Relaxed structures: Pd(111) on LaScO3(100) (orthorhombic perovskite structure)

The metal film is strained to fit the substrate, and the learned potential PET-MAD placed it. DFT then relaxed the substrate's upper half and the film's two nearest planes, with the rest of the film rigid.

The substrate's slab alone (16 La, 48 O and 16 Sc atoms), relaxed in r2SCAN+rVV10:
80
Lattice="0 5.6646 0 -16.1427 0 0 0 0 30.2111" pbc="T T F"
O -16.024 0.891 5.5
O -12.227 0.891 5.501
O -7.952 0.891 5.5
O -4.155 0.891 5.501
O -14.126 3.338 6.114
O -6.054 3.338 6.114
La -10.09 0.109 6.211
La -2.018 0.109 6.211
Sc -16.042 2.668 6.434
Sc -12.209 2.668 6.433
Sc -7.97 2.668 6.434
Sc -4.138 2.668 6.433
O -10.089 2.457 6.499
O -2.018 2.457 6.499
La -14.126 5.635 6.536
La -6.055 5.635 6.536
O -11.725 4.466 7.526
O -8.454 4.466 7.526
O -3.653 4.466 7.526
O -0.382 4.466 7.526
O -15.73 1.718 8.153
O -12.518 1.719 8.154
O -7.659 1.718 8.153
O -4.447 1.719 8.154
La -10.09 2.933 8.971
La -2.019 2.933 8.971
O -14.125 5.099 9.076
O -6.054 5.099 9.076
Sc -16.12 5.636 9.234
Sc -12.13 5.636 9.233
Sc -8.049 5.636 9.234
Sc -4.059 5.636 9.233
O -10.089 0.529 9.326
O -2.018 0.529 9.326
La -14.125 2.774 9.602
La -6.054 2.774 9.602
O -11.69 3.99 10.446
O -8.489 3.99 10.446
O -3.618 3.99 10.446
O -0.418 3.99 10.446
O -15.725 1.158 10.974
O -12.525 1.158 10.974
O -7.654 1.158 10.974
O -4.453 1.158 10.974
La -10.09 5.606 11.819
La -2.019 5.606 11.819
O -14.126 3.361 12.096
O -6.054 3.361 12.096
Sc -12.085 2.803 12.186
Sc -8.095 2.803 12.186
Sc -4.013 2.803 12.186
Sc -0.024 2.803 12.186
O -10.09 2.267 12.344
O -2.019 2.267 12.344
La -14.125 0.102 12.449
La -6.053 0.102 12.449
O -8.485 4.549 13.267
O -0.414 4.549 13.267
O -11.697 4.551 13.266
O -3.626 4.551 13.266
O -15.762 1.632 13.892
O -12.49 1.633 13.892
O -7.69 1.632 13.892
O -4.419 1.633 13.892
La -10.089 2.802 14.883
La -2.017 2.802 14.883
O -14.126 5.29 14.921
O -6.054 5.29 14.921
Sc -12.006 5.5 14.986
Sc -8.174 5.5 14.986
Sc -3.935 5.5 14.986
Sc -0.102 5.5 14.986
La -14.125 2.941 15.206
La -6.054 2.941 15.206
O -10.09 0.505 15.306
O -2.018 0.505 15.306
O -11.988 3.723 15.918
O -8.191 3.723 15.918
O -3.917 3.723 15.918
O -0.119 3.723 15.918

The strained film alone (56 Pd atoms), relaxed in r2SCAN+rVV10:
56
Lattice="0 5.6646 0 -16.1427 0 0 0 0 30.2111" pbc="T T F"
Pd -3.165 0.229 18.221
Pd -7.777 0.634 18.221
Pd -12.389 1.038 18.221
Pd -0.858 1.443 18.221
Pd -5.471 1.848 18.221
Pd -10.083 2.252 18.221
Pd -14.695 2.657 18.221
Pd -3.165 3.061 18.221
Pd -7.777 3.466 18.221
Pd -12.389 3.871 18.221
Pd -0.858 4.275 18.221
Pd -5.471 4.68 18.221
Pd -10.083 5.085 18.221
Pd -14.695 5.489 18.221
Pd -6.137 0.337 20.468
Pd -10.749 0.741 20.468
Pd -15.361 1.146 20.468
Pd -3.83 1.551 20.468
Pd -8.443 1.955 20.468
Pd -13.055 2.36 20.468
Pd -1.524 2.764 20.468
Pd -6.137 3.169 20.468
Pd -10.749 3.574 20.468
Pd -15.361 3.978 20.468
Pd -3.83 4.383 20.468
Pd -8.443 4.788 20.468
Pd -13.055 5.192 20.468
Pd -1.524 5.597 20.468
Pd -4.517 0.079 22.698
Pd -9.129 0.484 22.698
Pd -13.742 0.889 22.698
Pd -2.211 1.293 22.698
Pd -6.823 1.698 22.698
Pd -11.435 2.102 22.698
Pd -16.048 2.507 22.698
Pd -4.517 2.912 22.698
Pd -9.129 3.316 22.698
Pd -13.742 3.721 22.698
Pd -2.211 4.125 22.698
Pd -6.823 4.53 22.698
Pd -11.435 4.935 22.698
Pd -16.048 5.339 22.698
Pd -7.592 0.349 24.944
Pd -12.204 0.754 24.944
Pd -0.674 1.158 24.944
Pd -5.286 1.563 24.944
Pd -9.898 1.967 24.944
Pd -14.51 2.372 24.944
Pd -2.98 2.777 24.944
Pd -7.592 3.181 24.944
Pd -12.204 3.586 24.944
Pd -0.674 3.991 24.944
Pd -5.286 4.395 24.944
Pd -9.898 4.8 24.944
Pd -14.51 5.204 24.944
Pd -2.98 5.609 24.944
